Relaxed structures: Fm-3m Al(111) on P63/mmc MoSe2(0001)

4 cells of Al(111) on 3 of MoSe2(0001), with [1-10] along [1-100]; the film is strained by +1.9% and +1.9% in the plane and −1.4% along its normal. The learned potential PET-MAD placed the film on the substrate, for up to three pairs of terminations. DFT then relaxed up to 6 Å on each side of the interface, with the rest of the substrate held and the rest of the film rigid, and the same atoms of each slab alone.

The strained slab of Fm-3m Al(111) alone (Al24), relaxed in r2SCAN+rVV10:
24
Lattice="0 5.733 0 -4.9649 -2.8665 0 0 0 25.6" pbc="T T F"
Al -4.223 -0.321 7.113
Al -1.741 1.112 7.113
Al -4.223 2.545 7.113
Al -1.741 3.978 7.113
Al -3.397 -1.747 9.405
Al -0.914 -0.314 9.405
Al -3.397 1.119 9.405
Al -0.914 2.553 9.405
Al -2.574 -0.311 11.667
Al -0.091 1.122 11.667
Al -2.574 2.556 11.667
Al -0.091 3.989 11.667
Al -4.229 -0.311 13.932
Al -1.746 1.122 13.932
Al -4.229 2.556 13.932
Al -1.746 3.989 13.932
Al -3.4 -1.745 16.195
Al -0.918 -0.312 16.195
Al -3.4 1.121 16.195
Al -0.918 2.555 16.195
Al -2.577 -0.307 18.487
Al -0.094 1.126 18.487
Al -2.577 2.56 18.487
Al -0.094 3.993 18.487
